Relaxed crystal structures

Ce2CoCuGe4 (Amm2), relaxed in r2SCAN+rVV10:
{"group": "Amm2", "cell": {"a": 4.215, "b": 4.241, "c": 16.72}, "sites": [["Ce", "2a", 0, 0, 0], ["Ce", "2b", 0.5, 0, 0.2179], ["Co", "2a", 0, 0, 0.7949], ["Cu", "2b", 0.5, 0, 0.4347], ["Ge", "2a", 0, 0, 0.3583], ["Ge", "2a", 0, 0, 0.6577], ["Ge", "2b", 0.5, 0, 0.5744], ["Ge", "2b", 0.5, 0, 0.8584]]}

Zr2CuSb3 (P21/m), relaxed in r2SCAN+rVV10:
{"group": "P2_1/m", "cell": {"a": 7.748, "b": 3.996, "c": 8.698, "beta": 96.94}, "sites": [["Zr", "2e", 0.8828, 0.25, 0.2411], ["Zr", "2e", 0.3691, 0.25, 0.3172], ["Cu", "2e", 0.5855, 0.25, -0.0553], ["Sb", "2e", 0.1847, 0.25, 0.0158], ["Sb", "2e", 0.8786, 0.25, 0.5943], ["Sb", "2e", 0.3686, 0.25, 0.6749]]}

CaRhCu (Imma), relaxed in r2SCAN+rVV10:
{"group": "Imma", "cell": {"a": 5.075, "b": 5.392, "c": 7.338}, "sites": [["Ca", "4e", 0, 0.25, 0.627], ["Rh", "4a", 0, 0, 0], ["Cu", "4c", 0.25, 0.25, 0.25]]}

CaRhCu (Pnma), relaxed in r2SCAN+rVV10:
{"group": "Pnma", "cell": {"a": 6.995, "b": 4.249, "c": 7.213}, "sites": [["Ca", "4c", -0.0014, 0.25, 0.6918], ["Cu", "4c", 0.2003, 0.25, 0.1012], ["Rh", "4c", 0.8321, 0.25, 0.076]]}

CaPdCu (Imma), relaxed in r2SCAN+rVV10:
{"group": "Imma", "cell": {"a": 5.076, "b": 5.542, "c": 7.44}, "sites": [["Ca", "4e", 0, 0.25, 0.6222], ["Pd", "4a", 0, 0, 0], ["Cu", "4c", 0.25, 0.25, 0.25]]}

CaPdCu (Pnma), relaxed in r2SCAN+rVV10:
{"group": "Pnma", "cell": {"a": 7.003, "b": 4.331, "c": 7.404}, "sites": [["Ca", "4c", 0.0018, 0.25, 0.6982], ["Cu", "4c", 0.1813, 0.25, 0.0847], ["Pd", "4c", 0.8033, 0.25, 0.0918]]}
